Relaxed structures from a DFT study of In at the Σ11 (332)[1-10] symmetric tilt grain boundary in bcc Mo

They can include metastable forms and reference structures, such as a clean host or a free molecule. Learned potentials proposed many of the starting structures, and made any amorphous part.

A periodic cell (InMo151), relaxed in r2SCAN with the first 24 atoms held:
152
Lattice="8.9117 5.225 0 -8.9117 5.225 0 0 0 25.9668" pbc="T T T"
Mo 0 1.098 0.653
Mo -4.456 6.323 0.653
Mo 0 6.323 0.653
Mo 4.456 6.323 0.653
Mo -6.684 4.911 0.96
Mo -2.228 4.911 0.96
Mo 2.228 4.911 0.96
Mo 6.684 4.911 0.96
Mo -4.456 3.46 1.868
Mo 0 3.46 1.868
Mo 4.456 3.46 1.868
Mo 0 8.685 1.868
Mo 0 0.848 24.099
Mo -4.456 6.073 24.099
Mo 0 6.073 24.099
Mo 4.456 6.073 24.099
Mo -2.228 2.299 25.007
Mo 2.228 2.299 25.007
Mo -2.228 7.524 25.007
Mo 2.228 7.524 25.007
Mo -4.456 3.711 25.314
Mo 0 3.711 25.314
Mo 4.456 3.711 25.314
Mo 0 8.936 25.314
Mo -2.229 2.035 2.453
Mo 2.228 2.037 2.459
Mo -2.229 7.261 2.457
Mo 2.228 7.26 2.455
Mo -0.002 0.592 3.146
Mo -4.456 5.816 3.146
Mo 0.003 5.816 3.146
Mo 4.456 5.815 3.148
Mo -6.686 4.41 3.78
Mo -2.225 4.411 3.78
Mo 2.226 4.411 3.784
Mo 6.687 4.412 3.784
Mo -4.454 2.979 4.492
Mo 0 2.979 4.491
Mo 4.458 2.983 4.484
Mo 0.001 8.204 4.491
Mo -2.227 1.564 5.138
Mo 2.223 1.558 5.129
Mo -2.217 6.783 5.129
Mo 2.235 6.789 5.139
Mo 0.01 0.134 5.827
Mo -4.453 5.347 5.802
Mo -0.004 5.359 5.826
Mo 4.458 5.357 5.814
Mo -6.69 3.932 6.479
Mo -2.214 3.934 6.48
Mo 2.226 3.941 6.477
Mo 6.695 3.941 6.478
Mo -4.452 7.742 7.069
Mo -0.003 2.503 7.159
Mo 0.013 7.728 7.158
Mo 4.462 7.715 7.164
Mo 2.232 6.322 7.835
Mo 6.688 6.323 7.835
Mo -6.661 6.318 7.859
Mo -2.241 6.317 7.857
Mo -4.45 4.815 8.444
Mo 0.009 4.884 8.49
Mo 4.463 4.858 8.509
Mo 0.004 10.109 8.489
Mo -2.215 3.449 9.194
Mo 2.167 3.508 9.179
Mo -2.154 8.732 9.179
Mo 2.229 8.674 9.194
Mo -0.005 2.05 9.843
In -4.449 7.261 9.788
Mo 0.017 7.274 9.841
Mo 4.461 7.282 9.841
Mo 2.234 5.847 10.534
Mo 6.695 5.846 10.532
Mo -6.735 5.804 10.555
Mo -2.161 5.805 10.554
Mo -4.447 4.444 11.11
Mo 0.009 4.417 11.14
Mo 0.008 9.64 11.14
Mo 4.463 4.474 11.169
Mo -2.221 2.97 11.996
Mo 2.237 2.953 11.992
Mo -2.227 8.181 11.986
Mo 2.23 8.19 11.995
Mo 4.464 6.799 12.343
Mo -0.003 1.552 12.357
Mo 0.015 6.778 12.358
Mo -4.447 6.731 12.455
Mo -4.462 4.108 13.642
Mo 0.006 4.107 13.647
Mo -0.01 9.333 13.648
Mo 4.454 4.109 13.651
Mo -6.685 5.513 13.935
Mo -2.23 5.51 13.934
Mo 2.234 5.515 13.924
Mo 6.676 5.515 13.926
Mo -0.001 1.73 14.88
Mo -4.46 6.954 14.923
Mo -0.008 6.956 14.88
Mo 4.451 6.961 14.878
Mo -2.23 3.171 15.44
Mo 2.225 3.174 15.444
Mo -2.23 8.398 15.444
Mo 2.223 8.395 15.441
Mo -4.458 4.613 16.148
Mo 0.001 4.618 16.143
Mo 4.454 4.624 16.145
Mo -0.005 9.843 16.144
Mo -6.692 6.027 16.784
Mo -2.228 6.027 16.784
Mo 2.223 6.03 16.777
Mo 6.681 6.029 16.776
Mo -0.002 2.238 17.487
Mo -4.458 7.465 17.499
Mo -0.001 7.463 17.487
Mo 4.455 7.462 17.487
Mo -2.23 3.661 18.132
Mo 2.224 3.662 18.134
Mo -2.231 8.887 18.134
Mo 2.224 8.886 18.133
Mo -4.458 5.09 18.815
Mo -0.001 5.091 18.811
Mo 4.454 5.093 18.811
Mo -0.003 10.316 18.812
Mo -6.688 6.519 19.486
Mo -2.228 6.518 19.486
Mo 2.226 6.519 19.482
Mo 6.682 6.52 19.483
Mo -4.458 2.722 20.155
Mo -0.002 2.721 20.154
Mo 4.454 2.721 20.155
Mo -0.002 7.946 20.154
Mo -6.686 4.151 20.831
Mo -2.228 4.152 20.832
Mo 2.227 4.152 20.831
Mo 6.683 4.152 20.831
Mo -0.004 0.351 21.48
Mo -4.458 5.576 21.48
Mo -0.001 5.576 21.48
Mo 4.453 5.576 21.479
Mo -2.228 1.784 22.186
Mo 2.228 1.784 22.187
Mo -2.228 7.009 22.187
Mo 2.227 7.009 22.187
Mo -4.458 3.194 22.821
Mo -0.002 3.194 22.82
Mo 4.455 3.194 22.821
Mo -0.001 8.42 22.821
Mo -6.685 4.64 23.517
Mo -2.229 4.64 23.517
Mo 2.228 4.641 23.517
Mo 6.683 4.641 23.518

A slab (InMo151), relaxed in r2SCAN with the first 24 atoms held:
152
Lattice="8.9117 5.225 0 -8.9117 5.225 0 0 0 37.54" pbc="T T F"
Mo -0.002 0.821 16.909
Mo -4.458 6.046 16.909
Mo -0.002 6.046 16.909
Mo 4.454 6.046 16.909
Mo -2.23 2.281 17.808
Mo 2.226 2.281 17.808
Mo -2.23 7.506 17.808
Mo 2.226 7.506 17.808
Mo -4.458 3.699 18.123
Mo -0.002 3.699 18.123
Mo 4.454 3.699 18.123
Mo -0.002 8.924 18.123
Mo -0.002 1.111 19.419
Mo -4.458 6.336 19.419
Mo -0.002 6.336 19.419
Mo 4.454 6.336 19.419
Mo -6.686 4.928 19.713
Mo -2.23 4.928 19.713
Mo 2.226 4.928 19.713
Mo 6.682 4.928 19.713
Mo -4.458 3.476 20.641
Mo -0.002 3.476 20.641
Mo 4.454 3.476 20.641
Mo -0.002 8.701 20.641
Mo -4.458 4.201 6.486
Mo -0.002 4.201 6.486
Mo 4.453 4.201 6.486
Mo -0.002 9.426 6.486
Mo -6.687 5.542 7.046
Mo -2.231 5.542 7.046
Mo 2.225 5.542 7.046
Mo 6.681 5.542 7.046
Mo -0.002 1.809 7.62
Mo -4.458 7.034 7.62
Mo -0.002 7.034 7.62
Mo 4.454 7.034 7.62
Mo -2.228 3.156 8.18
Mo 2.228 3.156 8.18
Mo -2.228 8.381 8.18
Mo 2.228 8.381 8.18
Mo -4.457 4.623 8.909
Mo -0.001 4.623 8.909
Mo 4.455 4.623 8.909
Mo -0.001 9.848 8.909
Mo -6.685 6.012 9.569
Mo -2.229 6.012 9.569
Mo 2.226 6.012 9.569
Mo 6.682 6.012 9.569
Mo 0 2.245 10.252
Mo -4.456 7.47 10.251
Mo 0 7.47 10.251
Mo 4.455 7.47 10.251
Mo -2.231 3.655 10.927
Mo 2.225 3.655 10.927
Mo -2.231 8.88 10.927
Mo 2.225 8.88 10.927
Mo -4.457 5.085 11.63
Mo -0.001 5.085 11.63
Mo 4.455 5.085 11.63
Mo -0.001 10.31 11.63
Mo -6.686 6.517 12.287
Mo -2.231 6.517 12.287
Mo 2.226 6.517 12.287
Mo 6.681 6.517 12.287
Mo -4.459 2.721 12.956
Mo -0.003 2.721 12.955
Mo 4.453 2.721 12.955
Mo -0.003 7.945 12.956
Mo -6.686 4.14 13.64
Mo -2.23 4.14 13.64
Mo 2.226 4.139 13.64
Mo 6.682 4.139 13.64
Mo -0.003 0.336 14.275
Mo -4.459 5.561 14.276
Mo -0.003 5.561 14.275
Mo 4.453 5.561 14.276
Mo -2.23 1.766 14.979
Mo 2.225 1.766 14.979
Mo -2.23 6.992 14.979
Mo 2.226 6.991 14.979
Mo -4.459 3.174 15.619
Mo -0.003 3.174 15.619
Mo 4.453 3.174 15.62
Mo -0.003 8.399 15.62
Mo -6.687 4.621 16.31
Mo -2.231 4.622 16.31
Mo 2.225 4.622 16.31
Mo 6.681 4.622 16.31
Mo -2.231 2.043 21.228
Mo 2.224 2.043 21.223
Mo -2.229 7.268 21.221
Mo 2.225 7.269 21.228
Mo -0.001 0.597 21.923
Mo -4.46 5.819 21.922
Mo -0.006 5.823 21.924
Mo 4.452 5.822 21.917
Mo -6.687 4.413 22.561
Mo -2.23 4.414 22.561
Mo 2.225 4.412 22.56
Mo 6.682 4.412 22.562
Mo -4.458 2.98 23.266
Mo -0.003 2.981 23.261
Mo 4.454 2.982 23.254
Mo -0.005 8.207 23.262
Mo -2.232 1.558 23.896
Mo 2.235 1.563 23.908
Mo -2.239 6.787 23.907
Mo 2.227 6.783 23.898
Mo 0.001 0.141 24.582
Mo -4.459 5.364 24.591
Mo -0.004 5.366 24.584
Mo 4.453 5.355 24.586
Mo -6.688 3.933 25.249
Mo -2.228 3.935 25.25
Mo 2.225 3.932 25.256
Mo 6.68 3.932 25.259
Mo -0.002 2.501 25.904
Mo -4.456 7.729 25.944
Mo -0.002 7.727 25.903
Mo 4.456 7.73 25.917
Mo -6.684 6.293 26.621
Mo -2.231 6.295 26.62
Mo 2.23 6.298 26.61
Mo 6.68 6.298 26.607
Mo -4.457 4.88 27.28
Mo -0.005 4.888 27.292
Mo 4.454 4.875 27.294
Mo 0.007 10.112 27.292
Mo -2.222 3.433 27.963
Mo 2.211 3.433 27.972
Mo -2.21 8.66 27.971
Mo 2.22 8.656 27.961
Mo -0.004 2.03 28.613
Mo 4.458 7.24 28.628
Mo -4.455 7.266 28.586
Mo 0.001 7.254 28.614
Mo 2.244 5.811 29.349
Mo 6.668 5.81 29.345
Mo -6.623 5.832 29.397
Mo -2.288 5.831 29.395
Mo -4.457 4.378 29.883
Mo 4.457 4.405 29.935
Mo -0.002 4.468 29.903
Mo 0 9.694 29.903
Mo -2.21 2.968 30.49
Mo 2.119 3.011 30.486
Mo -2.12 8.239 30.488
Mo 2.207 8.19 30.486
Mo -0.031 1.618 31.046
Mo 0.018 6.845 31.047
Mo 4.456 6.832 31.049
In -4.456 6.806 31.446

A slab (InMo151), relaxed in r2SCAN with the first 24 atoms held:
152
Lattice="8.9117 5.225 0 -8.9117 5.225 0 0 0 37.54" pbc="T T F"
Mo -0.002 0.821 16.909
Mo -4.458 6.046 16.909
Mo -0.002 6.046 16.909
Mo 4.454 6.046 16.909
Mo -2.23 2.281 17.808
Mo 2.226 2.281 17.808
Mo -2.23 7.506 17.808
Mo 2.226 7.506 17.808
Mo -4.458 3.699 18.123
Mo -0.002 3.699 18.123
Mo 4.454 3.699 18.123
Mo -0.002 8.924 18.123
Mo -0.002 1.111 19.419
Mo -4.458 6.336 19.419
Mo -0.002 6.336 19.419
Mo 4.454 6.336 19.419
Mo -6.686 4.928 19.713
Mo -2.23 4.928 19.713
Mo 2.226 4.928 19.713
Mo 6.682 4.928 19.713
Mo -4.458 3.476 20.641
Mo -0.002 3.476 20.641
Mo 4.454 3.476 20.641
Mo -0.002 8.701 20.641
Mo -4.458 4.201 6.487
Mo -0.002 4.2 6.487
Mo 4.454 4.2 6.486
Mo -0.002 9.425 6.487
Mo -6.686 5.542 7.046
Mo -2.23 5.542 7.046
Mo 2.225 5.542 7.046
Mo 6.681 5.542 7.046
Mo -0.002 1.809 7.62
Mo -4.458 7.034 7.62
Mo -0.002 7.033 7.62
Mo 4.454 7.034 7.62
Mo -2.228 3.156 8.18
Mo 2.228 3.156 8.18
Mo -2.228 8.381 8.18
Mo 2.228 8.381 8.18
Mo -4.457 4.623 8.91
Mo -0.001 4.623 8.91
Mo 4.455 4.623 8.91
Mo -0.001 9.848 8.91
Mo -6.685 6.011 9.569
Mo -2.229 6.011 9.569
Mo 2.227 6.011 9.569
Mo 6.683 6.011 9.569
Mo 0 2.245 10.252
Mo -4.456 7.47 10.252
Mo 0 7.47 10.252
Mo 4.456 7.47 10.252
Mo -2.23 3.655 10.927
Mo 2.225 3.655 10.927
Mo -2.23 8.88 10.927
Mo 2.225 8.88 10.927
Mo -4.457 5.085 11.63
Mo -0.001 5.085 11.63
Mo 4.455 5.085 11.63
Mo -0.001 10.31 11.63
Mo -6.686 6.516 12.287
Mo -2.23 6.517 12.287
Mo 2.226 6.516 12.287
Mo 6.681 6.516 12.287
Mo -4.458 2.72 12.956
Mo -0.003 2.72 12.956
Mo 4.453 2.72 12.956
Mo -0.003 7.945 12.956
Mo -6.686 4.139 13.64
Mo -2.23 4.139 13.64
Mo 2.226 4.139 13.64
Mo 6.682 4.139 13.64
Mo -0.003 0.336 14.276
Mo -4.459 5.561 14.276
Mo -0.003 5.561 14.276
Mo 4.453 5.561 14.276
Mo -2.23 1.766 14.979
Mo 2.225 1.766 14.979
Mo -2.23 6.991 14.979
Mo 2.226 6.991 14.979
Mo -4.459 3.174 15.62
Mo -0.003 3.174 15.62
Mo 4.453 3.174 15.619
Mo -0.003 8.399 15.619
Mo -6.687 4.621 16.311
Mo -2.231 4.622 16.31
Mo 2.225 4.621 16.311
Mo 6.681 4.622 16.311
Mo -2.231 2.047 21.222
Mo 2.225 2.047 21.23
Mo -2.231 7.268 21.228
Mo 2.225 7.271 21.232
Mo -0.004 0.598 21.921
Mo -4.459 5.823 21.922
Mo -0.003 5.824 21.922
Mo 4.453 5.823 21.92
Mo -6.686 4.416 22.559
Mo -2.23 4.415 22.562
Mo 2.224 4.415 22.56
Mo 6.682 4.416 22.552
Mo -4.456 2.984 23.266
Mo -0.007 2.985 23.266
Mo 4.458 2.988 23.271
Mo -0.009 8.213 23.272
Mo -2.23 1.558 23.901
Mo 2.224 1.566 23.9
Mo -2.23 6.791 23.905
Mo 2.228 6.791 23.901
Mo -0.001 0.14 24.584
Mo -4.46 5.369 24.585
Mo -0.003 5.369 24.587
Mo 4.453 5.365 24.585
Mo -6.683 3.94 25.251
Mo -2.231 3.947 25.261
Mo 2.221 3.94 25.251
Mo 6.681 3.934 25.275
Mo -0.009 2.508 25.913
Mo -4.461 7.726 25.911
Mo 0.003 7.727 25.91
Mo 4.463 7.734 25.914
Mo -6.684 6.301 26.611
Mo -2.232 6.308 26.613
Mo 2.223 6.302 26.611
Mo 6.682 6.302 26.613
Mo -4.454 4.892 27.295
Mo -0.005 4.893 27.295
Mo 4.45 4.886 27.28
Mo 0.004 10.11 27.28
Mo -2.23 8.672 27.938
Mo -2.229 3.442 27.975
Mo 2.217 3.427 27.961
Mo 2.236 8.652 27.962
Mo -0.014 2.035 28.624
Mo 4.468 7.259 28.623
Mo -4.424 7.278 28.652
Mo -0.037 7.278 28.652
Mo -6.68 5.808 29.335
Mo 2.222 5.808 29.334
Mo 6.684 5.769 29.337
Mo -2.23 5.781 29.38
Mo -4.465 4.448 29.927
Mo 0.006 4.449 29.927
Mo 4.406 4.441 29.891
Mo 0.046 9.668 29.895
Mo -2.234 2.959 30.509
Mo 2.203 2.953 30.499
Mo 2.248 8.173 30.497
Mo -0.023 1.605 31.044
Mo 4.472 6.828 31.044
In -2.23 8.393 31.028
Mo -4.602 6.804 31.059
Mo 0.138 6.801 31.06
